Relaxed structures from a DFT study of the etch step (*N)2(*NH)Si(OCH3) + HF(g) + H2O(g) → (*N)2(*NH)SiF + CH3OH(g) + H2O(g) (HF replacing OCH3, with H2O as the proton's relay) on β-Si3N4(0001) with 6.0 NH2 and 6.0 NH per nm²

They can include metastable forms, forms that only their symmetry keeps from distorting, and reference structures, such as a clean host or a free molecule. Many lattices were held, and may come from another functional. Learned potentials proposed many of the starting structures, and made any amorphous part.

A slab (1 C, 1 F, 49 H, 68 N, 2 O and 45 Si atoms), relaxed in r2SCAN+rVV10 with the first 60 atoms held:
166
Lattice="13.1581 0 0 -6.5791 11.3953 0 0 0 25" pbc="T T F"
H 10.907 0.976 6
H 6.859 1.361 6
H 1.971 1.461 6
H 4.328 4.775 6
H 0.28 5.159 6
H 8.55 5.26 6
H -2.251 8.573 6
H 6.859 8.958 6
H 1.971 9.058 6
H 4.546 1.866 6.36
H -0.657 2.727 6.36
H 9.269 3.005 6.359
H -2.033 5.664 6.36
H 5.922 6.525 6.36
H 2.689 6.803 6.359
H 4.546 9.463 6.36
H -0.657 10.323 6.36
H -3.89 10.602 6.359
N 8.772 0 7.197
Si 10.487 0.212 7.197
Si 7.731 1.379 7.197
Si 1.52 2.207 7.197
N -0.203 2.392 7.197
N 4.609 2.426 7.197
N 8.752 2.779 7.197
N 2.193 3.798 7.197
Si 3.908 4.011 7.197
Si 1.152 5.177 7.197
Si 8.099 6.006 7.197
N -1.97 6.225 7.197
N 6.376 6.191 7.197
N 2.173 6.577 7.197
N -4.386 7.597 7.197
Si -2.672 7.809 7.197
Si 7.731 8.975 7.197
Si 1.52 9.804 7.197
N -0.203 9.989 7.197
N 4.609 10.023 7.197
N -4.406 10.375 7.197
N 4.386 0 8.649
N 10.985 1.02 8.649
N 1.97 1.372 8.649
N 6.783 1.406 8.649
Si 5.059 1.591 8.649
Si -1.152 2.42 8.649
Si 9.251 3.586 8.649
N -2.193 3.799 8.649
N 4.406 4.818 8.649
N 0.203 5.205 8.649
N 8.549 5.171 8.649
Si -1.52 5.389 8.649
Si 5.427 6.218 8.649
Si 2.672 7.384 8.649
N 4.386 7.597 8.649
N -2.173 8.617 8.649
N 1.97 8.969 8.649
N 6.782 9.003 8.649
Si 5.059 9.188 8.649
Si -1.152 10.017 8.649
Si -3.908 11.183 8.649
N 8.774 0.002 10.129
Si 10.494 0.202 10.103
Si 7.739 1.39 10.101
Si 1.507 2.212 10.095
N -0.219 2.388 10.1
N 4.616 2.414 10.094
N 8.761 2.792 10.094
N 2.193 3.8 10.118
Si 3.912 4 10.097
Si 1.156 5.187 10.103
Si 8.086 6.006 10.101
N -1.962 6.209 10.095
N 6.361 6.191 10.093
N 2.18 6.59 10.096
N -4.386 7.596 10.127
Si -2.665 7.795 10.102
Si 7.738 8.986 10.101
Si 1.506 9.809 10.1
N -0.22 9.99 10.095
N 4.618 10.011 10.095
N -4.403 10.392 10.096
N 1.964 1.387 11.548
N 4.407 4.807 11.547
Si 2.667 7.407 11.549
N 10.991 1 11.56
N 6.792 1.41 11.553
Si 5.075 1.583 11.55
Si -1.159 2.403 11.567
Si 9.248 3.599 11.557
N 0.216 5.206 11.555
N 8.535 5.172 11.552
Si -1.502 5.385 11.56
Si 5.417 6.209 11.553
N -2.173 8.6 11.553
N 1.959 8.983 11.553
N 6.793 9.009 11.552
Si 5.076 9.188 11.557
Si -1.17 10.004 11.555
Si -3.92 11.198 11.561
N 4.38 0 11.653
N -2.188 3.794 11.658
N 4.385 7.601 11.652
N 4.57 2.463 12.928
N 8.742 2.724 12.933
N 6.424 6.216 12.935
N -2.012 6.257 12.936
N 2.142 6.54 12.924
N -0.166 10.004 12.937
N 4.567 10.057 12.944
N -4.436 10.329 12.934
Si 10.467 0.232 13.024
Si 7.716 1.361 13.019
Si 1.542 2.23 12.991
N -0.153 2.396 12.965
Si 3.891 4.028 13.005
Si 1.129 5.168 13.033
Si 8.122 6.004 13.016
Si -2.682 7.828 13.021
Si 7.721 8.952 13.015
Si 1.526 9.804 13.015
N 2.195 3.812 13.139
N -4.385 7.594 13.173
N 2.185 11.389 13.177
H 9.495 2.678 13.622
H -0.471 3.109 13.627
H -2.418 5.626 13.629
H 6.111 6.926 13.602
H 4.169 9.415 13.628
H -0.516 10.665 13.63
H 4.315 1.833 13.682
H 2.679 6.803 13.74
H -3.738 10.367 13.674
N 10.861 1.146 14.429
N 6.725 1.292 14.433
O 2.066 1.436 14.356
H 5.409 5.045 14.436
N 0.165 5.076 14.441
N 8.68 5.172 14.421
N -2.254 8.728 14.431
N 6.708 8.832 14.414
N 2.054 8.97 14.447
N 4.445 4.726 14.499
H 11.815 1.413 14.613
H 8.374 4.219 14.559
H -0.534 5.785 14.604
H -1.274 8.915 14.59
H 6.035 9.568 14.577
H 0.436 0.177 14.666
H 6.133 2.081 14.654
H 1.537 8.14 14.708
H 3.889 5.478 14.89
C 1.204 0.708 15.229
H 2.134 9.582 15.25
H 10.368 0.891 15.273
H 7.202 0.968 15.264
H 0.616 4.763 15.299
H 8.632 5.703 15.281
H -2.707 8.415 15.28
H 7.203 8.597 15.265
H 3.037 2.278 15.579
H 3.969 3.498 15.717
H -4.772 11.369 15.77
H 0.743 1.393 15.951
O 3.472 2.829 16.264
H 2.318 3.617 16.715
F 1.51 4.157 16.919

A slab (1 C, 1 F, 49 H, 68 N, 2 O and 45 Si atoms), relaxed in r2SCAN+rVV10 with the first 60 atoms held:
166
Lattice="13.1581 0 0 -6.5791 11.3953 0 0 0 25" pbc="T T F"
H 10.907 0.976 6
H 6.859 1.361 6
H 1.971 1.461 6
H 4.328 4.775 6
H 0.28 5.159 6
H 8.55 5.26 6
H -2.251 8.573 6
H 6.859 8.958 6
H 1.971 9.058 6
H 4.546 1.866 6.36
H -0.657 2.727 6.36
H 9.269 3.005 6.359
H -2.033 5.664 6.36
H 5.922 6.525 6.36
H 2.689 6.803 6.359
H 4.546 9.463 6.36
H -0.657 10.323 6.36
H -3.89 10.602 6.359
N 8.772 0 7.197
Si 10.487 0.212 7.197
Si 7.731 1.379 7.197
Si 1.52 2.207 7.197
N -0.203 2.392 7.197
N 4.609 2.426 7.197
N 8.752 2.779 7.197
N 2.193 3.798 7.197
Si 3.908 4.011 7.197
Si 1.152 5.177 7.197
Si 8.099 6.006 7.197
N -1.97 6.225 7.197
N 6.376 6.191 7.197
N 2.173 6.577 7.197
N -4.386 7.597 7.197
Si -2.672 7.809 7.197
Si 7.731 8.975 7.197
Si 1.52 9.804 7.197
N -0.203 9.989 7.197
N 4.609 10.023 7.197
N -4.406 10.375 7.197
N 4.386 0 8.649
N 10.985 1.02 8.649
N 1.97 1.372 8.649
N 6.783 1.406 8.649
Si 5.059 1.591 8.649
Si -1.152 2.42 8.649
Si 9.251 3.586 8.649
N -2.193 3.799 8.649
N 4.406 4.818 8.649
N 0.203 5.205 8.649
N 8.549 5.171 8.649
Si -1.52 5.389 8.649
Si 5.427 6.218 8.649
Si 2.672 7.384 8.649
N 4.386 7.597 8.649
N -2.173 8.617 8.649
N 1.97 8.969 8.649
N 6.782 9.003 8.649
Si 5.059 9.188 8.649
Si -1.152 10.017 8.649
Si -3.908 11.183 8.649
N 8.773 0.002 10.124
Si 10.492 0.2 10.102
Si 7.738 1.391 10.106
Si 1.507 2.214 10.088
N -0.218 2.39 10.097
N 4.62 2.415 10.098
N 8.76 2.793 10.093
N 2.193 3.801 10.124
Si 3.914 3.999 10.1
Si 1.157 5.189 10.101
Si 8.084 6.007 10.101
N -1.959 6.212 10.094
N 6.357 6.187 10.097
N 2.18 6.592 10.098
N -4.387 7.597 10.125
Si -2.666 7.796 10.103
Si 7.738 8.985 10.102
Si 1.505 9.81 10.1
N -0.221 9.989 10.098
N 4.618 10.01 10.094
N -4.402 10.391 10.096
N 1.968 1.39 11.538
Si 2.666 7.412 11.549
N 4.384 0 11.65
N 10.99 0.999 11.556
N 6.802 1.412 11.564
Si 5.086 1.582 11.555
Si -1.167 2.402 11.558
Si 9.248 3.605 11.551
N -2.188 3.797 11.647
N 4.396 4.807 11.557
N 0.218 5.206 11.555
N 8.534 5.178 11.553
Si -1.503 5.386 11.555
Si 5.413 6.208 11.558
N -2.176 8.599 11.555
N 1.955 8.985 11.555
N 6.795 9.007 11.553
Si 5.079 9.188 11.556
Si -1.171 10.001 11.557
Si -3.914 11.197 11.558
N 4.384 7.601 11.652
N -0.155 2.401 12.948
N 4.56 2.46 12.923
N 8.751 2.735 12.924
N 6.417 6.215 12.944
N -2.01 6.255 12.932
N 2.143 6.541 12.925
N -0.165 10.001 12.941
N 4.57 10.057 12.937
N -4.441 10.348 12.935
Si 10.473 0.23 13.025
Si 7.733 1.374 13.044
Si 1.53 2.238 12.958
Si 3.889 4.021 13.017
Si 1.13 5.174 13.027
Si 8.119 6.007 13.018
Si -2.684 7.826 13.027
Si 7.723 8.967 13.02
Si 1.53 9.813 13.017
N 2.184 3.808 13.175
N 8.767 7.599 13.171
N 2.191 11.392 13.168
H 9.48 2.73 13.637
H -0.502 3.072 13.634
H -2.415 5.625 13.626
H 6.102 6.926 13.608
H 4.216 9.42 13.647
H 4.408 1.86 13.727
H 2.669 6.822 13.742
H -3.787 10.441 13.708
H -0.579 10.565 13.68
F 1.981 1.409 14.273
N 10.9 1.126 14.43
N 0.161 5.105 14.444
N 8.679 5.178 14.425
N -2.266 8.686 14.444
N 6.72 8.877 14.429
N 2.053 8.972 14.447
N 6.876 1.446 14.514
N 4.434 4.7 14.521
H 5.386 5.055 14.464
H 11.874 1.286 14.642
H 8.352 4.235 14.589
H -0.528 5.822 14.618
H 6.116 9.669 14.605
H 6.198 2.169 14.698
H 1.501 8.164 14.706
H -1.331 8.973 14.679
H 3.853 5.416 14.94
H 6.766 0.667 15.145
H 2.143 9.587 15.247
H 10.354 0.937 15.259
H 0.611 4.781 15.288
H 8.657 5.728 15.273
H -2.856 8.58 15.254
H 7.226 8.623 15.268
H 3.062 2.183 15.68
H 4.16 3.26 15.658
H 4.715 0.864 16.119
O 3.889 2.427 16.119
O -1.622 11.311 16.192
H -3.578 10.614 16.441
C -2.63 10.72 16.991
H -2.291 9.726 17.293
H -2.823 11.305 17.898

A slab (1 C, 1 F, 49 H, 68 N, 2 O and 45 Si atoms), relaxed in r2SCAN+rVV10 with the first 60 atoms held:
166
Lattice="13.1581 0 0 -6.5791 11.3953 0 0 0 25" pbc="T T F"
H 10.907 0.976 6
H 6.859 1.361 6
H 1.971 1.461 6
H 4.328 4.775 6
H 0.28 5.159 6
H 8.55 5.26 6
H -2.251 8.573 6
H 6.859 8.958 6
H 1.971 9.058 6
H 4.546 1.866 6.36
H -0.657 2.727 6.36
H 9.269 3.005 6.359
H -2.033 5.664 6.36
H 5.922 6.525 6.36
H 2.689 6.803 6.359
H 4.546 9.463 6.36
H -0.657 10.323 6.36
H -3.89 10.602 6.359
N 8.772 0 7.197
Si 10.487 0.212 7.197
Si 7.731 1.379 7.197
Si 1.52 2.207 7.197
N -0.203 2.392 7.197
N 4.609 2.426 7.197
N 8.752 2.779 7.197
N 2.193 3.798 7.197
Si 3.908 4.011 7.197
Si 1.152 5.177 7.197
Si 8.099 6.006 7.197
N -1.97 6.225 7.197
N 6.376 6.191 7.197
N 2.173 6.577 7.197
N -4.386 7.597 7.197
Si -2.672 7.809 7.197
Si 7.731 8.975 7.197
Si 1.52 9.804 7.197
N -0.203 9.989 7.197
N 4.609 10.023 7.197
N -4.406 10.375 7.197
N 4.386 0 8.649
N 10.985 1.02 8.649
N 1.97 1.372 8.649
N 6.783 1.406 8.649
Si 5.059 1.591 8.649
Si -1.152 2.42 8.649
Si 9.251 3.586 8.649
N -2.193 3.799 8.649
N 4.406 4.818 8.649
N 0.203 5.205 8.649
N 8.549 5.171 8.649
Si -1.52 5.389 8.649
Si 5.427 6.218 8.649
Si 2.672 7.384 8.649
N 4.386 7.597 8.649
N -2.173 8.617 8.649
N 1.97 8.969 8.649
N 6.782 9.003 8.649
Si 5.059 9.188 8.649
Si -1.152 10.017 8.649
Si -3.908 11.183 8.649
N 8.774 0.002 10.128
Si 10.494 0.202 10.103
Si 7.739 1.39 10.101
Si 1.508 2.211 10.095
N -0.219 2.388 10.099
N 4.617 2.414 10.094
N 8.761 2.791 10.094
N 2.193 3.8 10.12
Si 3.913 4 10.097
Si 1.157 5.187 10.102
Si 8.086 6.006 10.101
N -1.961 6.209 10.095
N 6.36 6.191 10.094
N 2.18 6.59 10.096
N -4.386 7.596 10.128
Si -2.665 7.795 10.102
Si 7.738 8.986 10.101
Si 1.506 9.809 10.1
N -0.22 9.99 10.095
N 4.618 10.011 10.095
N -4.403 10.392 10.096
N 1.964 1.387 11.549
Si 5.075 1.581 11.549
N 4.411 4.804 11.549
Si 2.667 7.406 11.548
N 10.993 1 11.56
N 6.793 1.41 11.552
Si -1.159 2.403 11.567
Si 9.248 3.599 11.557
N 0.216 5.208 11.555
N 8.535 5.172 11.553
Si -1.503 5.385 11.56
Si 5.418 6.209 11.555
N -2.172 8.6 11.554
N 1.958 8.981 11.552
N 6.792 9.008 11.552
Si 5.076 9.187 11.557
Si -1.17 10.003 11.555
Si -3.92 11.198 11.561
N -2.188 3.794 11.658
N 4.385 7.6 11.653
N -2.199 11.394 11.651
N 4.568 2.46 12.925
N 8.741 2.724 12.933
N 6.423 6.216 12.938
N -2.01 6.257 12.937
N 2.147 6.538 12.924
N -0.166 10.003 12.937
N 4.564 10.055 12.943
N -4.436 10.329 12.934
Si 10.466 0.231 13.023
Si 7.716 1.361 13.02
Si 1.543 2.232 12.993
N -0.152 2.4 12.963
Si 3.894 4.026 13.008
Si 1.131 5.167 13.03
Si 8.122 6.002 13.017
Si -2.682 7.828 13.021
Si 7.721 8.952 13.015
Si 1.527 9.804 13.015
N 2.197 3.812 13.141
N 8.773 7.593 13.173
N 2.184 11.389 13.177
H 9.493 2.68 13.624
H -0.469 3.115 13.625
H -2.414 5.625 13.63
H 6.116 6.934 13.599
H 4.154 9.414 13.623
H -0.515 10.668 13.629
H 4.319 1.83 13.681
H 2.733 6.752 13.721
H -3.739 10.369 13.676
N 10.867 1.147 14.425
N 6.723 1.289 14.433
O 2.062 1.438 14.361
N 0.165 5.069 14.44
H 5.376 5.114 14.449
N 8.683 5.173 14.423
N -2.256 8.727 14.433
N 6.706 8.831 14.412
N 2.068 8.97 14.439
N 4.437 4.728 14.503
H 11.825 1.414 14.589
H 8.37 4.223 14.567
H -0.523 5.79 14.601
H -1.277 8.917 14.592
H 6.022 9.561 14.56
H 0.447 0.157 14.66
H 6.131 2.077 14.655
H 1.583 8.114 14.676
H 3.826 5.394 14.96
C 1.197 0.709 15.227
H 10.399 0.877 15.28
H 7.199 0.963 15.264
H 0.659 4.811 15.293
H 8.635 5.711 15.278
H -2.709 8.409 15.28
H 7.2 8.615 15.268
H 2.118 9.57 15.254
H 3.062 2.256 15.583
H 4.049 3.435 15.695
H -4.776 11.39 15.792
H 0.71 1.395 15.932
O 3.542 2.787 16.255
H 2.485 3.723 16.678
F 1.787 4.407 16.85

A slab (1 C, 1 F, 49 H, 68 N, 2 O and 45 Si atoms), relaxed in r2SCAN+rVV10 with the first 60 atoms held:
166
Lattice="13.1581 0 0 -6.5791 11.3953 0 0 0 25" pbc="T T F"
H 10.907 0.976 6
H 6.859 1.361 6
H 1.971 1.461 6
H 4.328 4.775 6
H 0.28 5.159 6
H 8.55 5.26 6
H -2.251 8.573 6
H 6.859 8.958 6
H 1.971 9.058 6
H 4.546 1.866 6.36
H -0.657 2.727 6.36
H 9.269 3.005 6.359
H -2.033 5.664 6.36
H 5.922 6.525 6.36
H 2.689 6.803 6.359
H 4.546 9.463 6.36
H -0.657 10.323 6.36
H -3.89 10.602 6.359
N 8.772 0 7.197
Si 10.487 0.212 7.197
Si 7.731 1.379 7.197
Si 1.52 2.207 7.197
N -0.203 2.392 7.197
N 4.609 2.426 7.197
N 8.752 2.779 7.197
N 2.193 3.798 7.197
Si 3.908 4.011 7.197
Si 1.152 5.177 7.197
Si 8.099 6.006 7.197
N -1.97 6.225 7.197
N 6.376 6.191 7.197
N 2.173 6.577 7.197
N -4.386 7.597 7.197
Si -2.672 7.809 7.197
Si 7.731 8.975 7.197
Si 1.52 9.804 7.197
N -0.203 9.989 7.197
N 4.609 10.023 7.197
N -4.406 10.375 7.197
N 4.386 0 8.649
N 10.985 1.02 8.649
N 1.97 1.372 8.649
N 6.783 1.406 8.649
Si 5.059 1.591 8.649
Si -1.152 2.42 8.649
Si 9.251 3.586 8.649
N -2.193 3.799 8.649
N 4.406 4.818 8.649
N 0.203 5.205 8.649
N 8.549 5.171 8.649
Si -1.52 5.389 8.649
Si 5.427 6.218 8.649
Si 2.672 7.384 8.649
N 4.386 7.597 8.649
N -2.173 8.617 8.649
N 1.97 8.969 8.649
N 6.782 9.003 8.649
Si 5.059 9.188 8.649
Si -1.152 10.017 8.649
Si -3.908 11.183 8.649
N 8.77 0 10.127
Si 10.49 0.2 10.103
Si 7.737 1.39 10.101
Si 1.509 2.211 10.098
N -0.219 2.388 10.105
N 4.614 2.413 10.094
N 8.761 2.791 10.094
N 2.194 3.8 10.119
Si 3.914 4 10.099
Si 1.16 5.188 10.097
Si 8.086 6.006 10.101
N -1.963 6.209 10.095
N 6.361 6.188 10.094
N 2.181 6.591 10.094
N -4.386 7.597 10.129
Si -2.665 7.796 10.101
Si 7.738 8.986 10.1
Si 1.504 9.805 10.1
N -0.22 9.989 10.094
N 4.618 10.011 10.095
N -4.402 10.392 10.093
N 0.214 5.208 11.547
N 10.977 1 11.561
N 1.965 1.384 11.553
N 6.789 1.417 11.551
Si 5.07 1.584 11.553
Si -1.168 2.395 11.565
Si 9.245 3.6 11.557
N 4.409 4.801 11.553
N 8.538 5.174 11.552
Si -1.506 5.384 11.557
Si 5.419 6.205 11.557
Si 2.671 7.405 11.552
N 4.389 7.598 11.648
N -2.17 8.6 11.553
N 1.953 8.975 11.553
N 6.795 9.011 11.552
Si 5.078 9.186 11.557
Si -1.166 10.003 11.555
Si -3.916 11.195 11.556
N -2.197 11.393 11.65
N -2.189 3.792 11.663
N 4.554 2.456 12.933
N 8.738 2.728 12.935
N 6.424 6.203 12.938
N -2.013 6.255 12.934
N 2.173 6.538 12.935
N -0.162 10.007 12.939
N 4.571 10.055 12.941
N -4.42 10.325 12.93
Si 10.467 0.224 13.029
Si 7.716 1.361 13.013
Si 1.538 2.217 13.003
N -0.157 2.354 12.958
Si 3.892 4.031 13.016
Si 1.153 5.177 13.002
Si 8.121 6.003 13.018
Si -2.682 7.826 13.017
Si 7.721 8.954 13.016
Si 1.534 9.802 13.018
N 2.183 3.801 13.128
N -4.385 7.595 13.174
N 2.181 11.393 13.168
H 9.491 2.689 13.623
H -2.415 5.632 13.635
H 2.929 6.484 13.62
H 6.093 6.889 13.619
H 4.149 9.42 13.622
H -3.69 10.318 13.641
H -0.504 10.683 13.622
H 4.253 1.828 13.672
H -0.615 2.738 13.778
N 6.718 1.294 14.425
O 2.055 1.532 14.426
N 4.306 4.921 14.428
N 8.695 5.177 14.423
N -2.248 8.725 14.428
N 6.711 8.838 14.413
N 2.109 8.984 14.424
N 10.837 1.111 14.456
N 0.297 5.316 14.508
H 6.116 2.085 14.61
H 8.375 4.231 14.575
H 5.278 5.15 14.581
H -0.186 6.208 14.568
H 1.83 8.028 14.586
H -1.269 8.939 14.563
H 6.018 9.558 14.564
H 0.509 0.158 14.705
H -0.396 4.609 14.741
H 11.764 1.295 14.807
C 1.366 0.579 15.232
H 10.203 0.961 15.227
H 7.204 1.009 15.266
H 3.835 4.658 15.285
H 8.657 5.72 15.276
H -2.673 8.39 15.283
H 7.201 8.614 15.27
H 2.103 9.528 15.276
H -4.532 11.158 15.486
H 2.06 3.07 15.601
H 1.421 4.478 15.707
F -0.638 2.917 16.138
H 1.03 1.064 16.152
H 0.301 3.192 16.31
O 1.694 3.696 16.259

A slab (1 C, 1 F, 49 H, 68 N, 2 O and 45 Si atoms), relaxed in r2SCAN+rVV10 with the first 60 atoms held:
166
Lattice="13.1581 0 0 -6.5791 11.3953 0 0 0 25" pbc="T T F"
H 10.907 0.976 6
H 6.859 1.361 6
H 1.971 1.461 6
H 4.328 4.775 6
H 0.28 5.159 6
H 8.55 5.26 6
H -2.251 8.573 6
H 6.859 8.958 6
H 1.971 9.058 6
H 4.546 1.866 6.36
H -0.657 2.727 6.36
H 9.269 3.005 6.359
H -2.033 5.664 6.36
H 5.922 6.525 6.36
H 2.689 6.803 6.359
H 4.546 9.463 6.36
H -0.657 10.323 6.36
H -3.89 10.602 6.359
N 8.772 0 7.197
Si 10.487 0.212 7.197
Si 7.731 1.379 7.197
Si 1.52 2.207 7.197
N -0.203 2.392 7.197
N 4.609 2.426 7.197
N 8.752 2.779 7.197
N 2.193 3.798 7.197
Si 3.908 4.011 7.197
Si 1.152 5.177 7.197
Si 8.099 6.006 7.197
N -1.97 6.225 7.197
N 6.376 6.191 7.197
N 2.173 6.577 7.197
N -4.386 7.597 7.197
Si -2.672 7.809 7.197
Si 7.731 8.975 7.197
Si 1.52 9.804 7.197
N -0.203 9.989 7.197
N 4.609 10.023 7.197
N -4.406 10.375 7.197
N 4.386 0 8.649
N 10.985 1.02 8.649
N 1.97 1.372 8.649
N 6.783 1.406 8.649
Si 5.059 1.591 8.649
Si -1.152 2.42 8.649
Si 9.251 3.586 8.649
N -2.193 3.799 8.649
N 4.406 4.818 8.649
N 0.203 5.205 8.649
N 8.549 5.171 8.649
Si -1.52 5.389 8.649
Si 5.427 6.218 8.649
Si 2.672 7.384 8.649
N 4.386 7.597 8.649
N -2.173 8.617 8.649
N 1.97 8.969 8.649
N 6.782 9.003 8.649
Si 5.059 9.188 8.649
Si -1.152 10.017 8.649
Si -3.908 11.183 8.649
N 8.774 -0.001 10.133
Si 10.495 0.201 10.102
Si 7.739 1.387 10.099
Si 1.509 2.213 10.094
N -0.218 2.387 10.099
N 4.615 2.415 10.094
N 8.761 2.79 10.095
N 2.192 3.802 10.119
Si 3.912 4.004 10.101
Si 1.159 5.192 10.101
Si 8.087 6.006 10.101
N -1.963 6.209 10.095
N 6.363 6.191 10.091
N 2.18 6.593 10.095
N -4.387 7.597 10.129
Si -2.666 7.795 10.101
Si 7.737 8.986 10.101
Si 1.506 9.804 10.102
N -0.22 9.991 10.096
N 4.618 10.012 10.094
N -4.401 10.39 10.096
N 1.97 1.385 11.544
Si 5.069 1.584 11.55
N 4.407 4.814 11.547
N 10.99 1.002 11.561
N 6.788 1.405 11.55
Si -1.156 2.401 11.566
Si 9.251 3.6 11.555
N 0.215 5.217 11.553
N 8.54 5.173 11.552
Si -1.504 5.385 11.558
Si 5.42 6.212 11.552
Si 2.669 7.4 11.559
N 4.387 7.601 11.648
N -2.173 8.598 11.553
N 1.953 8.974 11.556
N 6.791 9.012 11.552
Si 5.075 9.187 11.557
Si -1.17 10 11.555
Si -3.92 11.194 11.562
N -2.186 3.792 11.659
N -2.198 11.393 11.663
N 4.576 2.479 12.918
N 8.743 2.723 12.933
N 6.427 6.216 12.929
N -2.009 6.255 12.938
N 2.172 6.531 12.943
N -0.159 9.998 12.933
N 4.558 10.053 12.942
N -4.436 10.326 12.936
Si 10.464 0.228 13.02
Si 7.721 1.359 13.002
Si 1.554 2.23 12.986
N -0.145 2.398 12.96
Si 3.903 4.05 13.019
Si 1.146 5.167 13.014
Si 8.121 6.005 13.016
Si -2.681 7.826 13.022
Si 7.717 8.95 13.017
Si 1.534 9.796 13.021
N 2.2 3.807 13.135
N -4.384 7.596 13.174
N 2.179 11.39 13.18
H 9.5 2.669 13.618
H -0.462 3.119 13.615
H -2.425 5.625 13.626
H 2.926 6.473 13.631
H 6.096 6.901 13.612
H 4.128 9.415 13.614
H 4.368 1.888 13.71
H -3.736 10.353 13.674
H -0.547 10.587 13.663
O 2.059 1.41 14.348
N 10.867 1.151 14.421
N 4.337 4.926 14.432
N 0.153 5.059 14.422
N 8.688 5.176 14.421
N -2.246 8.72 14.43
N 6.706 8.838 14.413
N 2.098 8.977 14.429
N 6.739 1.366 14.459
H 5.317 5.17 14.502
H 11.834 1.406 14.557
H 6.304 2.27 14.634
H 8.375 4.226 14.56
H -0.52 5.796 14.579
H 1.811 8.019 14.573
H -1.268 8.863 14.634
H 6.003 9.549 14.554
H 0.475 0.138 14.793
H 3.546 0.814 15.111
H 5.113 0.646 15.178
H 10.444 0.831 15.282
C 1.128 0.867 15.278
H 7.328 1.15 15.26
H 4.045 4.467 15.291
H 0.663 4.836 15.268
H 8.618 5.712 15.277
H -2.765 8.491 15.267
H 7.184 8.611 15.274
H 2.071 9.511 15.287
O 4.295 0.658 15.726
H 0.53 1.664 15.738
H 1.691 0.364 16.069
H 4.438 2.006 16.426
F 4.585 2.906 16.774

A slab (1 C, 1 F, 49 H, 68 N, 2 O and 45 Si atoms), relaxed in r2SCAN+rVV10 with the first 60 atoms held:
166
Lattice="13.1581 0 0 -6.5791 11.3953 0 0 0 25" pbc="T T F"
H 10.907 0.976 6
H 6.859 1.361 6
H 1.971 1.461 6
H 4.328 4.775 6
H 0.28 5.159 6
H 8.55 5.26 6
H -2.251 8.573 6
H 6.859 8.958 6
H 1.971 9.058 6
H 4.546 1.866 6.36
H -0.657 2.727 6.36
H 9.269 3.005 6.359
H -2.033 5.664 6.36
H 5.922 6.525 6.36
H 2.689 6.803 6.359
H 4.546 9.463 6.36
H -0.657 10.323 6.36
H -3.89 10.602 6.359
N 8.772 0 7.197
Si 10.487 0.212 7.197
Si 7.731 1.379 7.197
Si 1.52 2.207 7.197
N -0.203 2.392 7.197
N 4.609 2.426 7.197
N 8.752 2.779 7.197
N 2.193 3.798 7.197
Si 3.908 4.011 7.197
Si 1.152 5.177 7.197
Si 8.099 6.006 7.197
N -1.97 6.225 7.197
N 6.376 6.191 7.197
N 2.173 6.577 7.197
N -4.386 7.597 7.197
Si -2.672 7.809 7.197
Si 7.731 8.975 7.197
Si 1.52 9.804 7.197
N -0.203 9.989 7.197
N 4.609 10.023 7.197
N -4.406 10.375 7.197
N 4.386 0 8.649
N 10.985 1.02 8.649
N 1.97 1.372 8.649
N 6.783 1.406 8.649
Si 5.059 1.591 8.649
Si -1.152 2.42 8.649
Si 9.251 3.586 8.649
N -2.193 3.799 8.649
N 4.406 4.818 8.649
N 0.203 5.205 8.649
N 8.549 5.171 8.649
Si -1.52 5.389 8.649
Si 5.427 6.218 8.649
Si 2.672 7.384 8.649
N 4.386 7.597 8.649
N -2.173 8.617 8.649
N 1.97 8.969 8.649
N 6.782 9.003 8.649
Si 5.059 9.188 8.649
Si -1.152 10.017 8.649
Si -3.908 11.183 8.649
N 8.774 0.002 10.129
Si 10.495 0.201 10.103
Si 7.739 1.39 10.101
Si 1.507 2.212 10.095
N -0.219 2.388 10.099
N 4.616 2.414 10.094
N 8.762 2.791 10.094
N 2.193 3.8 10.12
Si 3.913 4 10.097
Si 1.157 5.187 10.102
Si 8.086 6.006 10.102
N -1.962 6.209 10.095
N 6.361 6.191 10.093
N 2.181 6.59 10.096
N -4.386 7.596 10.129
Si -2.665 7.795 10.102
Si 7.738 8.986 10.101
Si 1.506 9.809 10.1
N -0.22 9.99 10.095
N 4.618 10.011 10.095
N -4.403 10.392 10.096
N 1.964 1.386 11.548
Si 5.075 1.581 11.549
N 4.411 4.804 11.549
Si 2.667 7.406 11.549
N 10.993 1 11.56
N 6.793 1.41 11.552
Si -1.158 2.403 11.567
Si 9.248 3.599 11.557
N 0.216 5.209 11.554
N 8.535 5.172 11.553
Si -1.503 5.385 11.559
Si 5.418 6.209 11.555
N -2.172 8.6 11.553
N 1.958 8.98 11.552
N 6.792 9.008 11.552
Si 5.076 9.187 11.557
Si -1.169 10.003 11.554
Si -3.92 11.197 11.561
N -2.188 3.794 11.658
N 4.386 7.6 11.654
N -2.199 11.394 11.651
N 4.569 2.46 12.925
N 8.742 2.723 12.933
N 6.423 6.216 12.939
N -2.01 6.257 12.937
N 2.148 6.538 12.925
N -0.165 10.004 12.937
N 4.563 10.054 12.944
N -4.435 10.329 12.934
Si 10.466 0.231 13.023
Si 7.716 1.36 13.019
Si 1.543 2.231 12.992
N -0.152 2.4 12.963
Si 3.894 4.026 13.007
Si 1.131 5.167 13.029
Si 8.123 6.002 13.018
Si -2.681 7.828 13.021
Si 7.722 8.952 13.015
Si 1.527 9.803 13.015
N 2.197 3.811 13.14
N -4.385 7.593 13.174
N 2.184 11.389 13.177
H 9.495 2.677 13.622
H -0.468 3.117 13.624
H -2.415 5.625 13.629
H 6.118 6.937 13.598
H 4.148 9.414 13.621
H -0.515 10.667 13.629
H 4.322 1.83 13.681
H 2.746 6.737 13.716
H -3.737 10.368 13.675
N 10.867 1.148 14.425
N 6.723 1.291 14.432
O 2.063 1.438 14.36
N 0.165 5.068 14.438
H 5.37 5.123 14.447
N 8.683 5.173 14.422
N -2.254 8.727 14.432
N 6.706 8.831 14.412
N 2.069 8.971 14.439
N 4.435 4.729 14.501
H 11.825 1.417 14.586
H 8.373 4.221 14.565
H -0.524 5.788 14.601
H -1.274 8.914 14.589
H 6.02 9.558 14.558
H 0.45 0.156 14.668
H 6.135 2.082 14.653
H 1.59 8.11 14.672
H 3.818 5.385 14.965
C 1.199 0.713 15.231
H 10.403 0.874 15.28
H 7.203 0.968 15.263
H 0.657 4.805 15.291
H 8.639 5.709 15.278
H -2.704 8.407 15.28
H 7.2 8.616 15.268
H 2.108 9.57 15.255
H 3.072 2.251 15.578
H 4.061 3.428 15.689
H 1.806 0.002 15.799
H 0.711 1.402 15.932
O 3.554 2.779 16.249
H 2.497 3.716 16.67
F 1.797 4.4 16.835
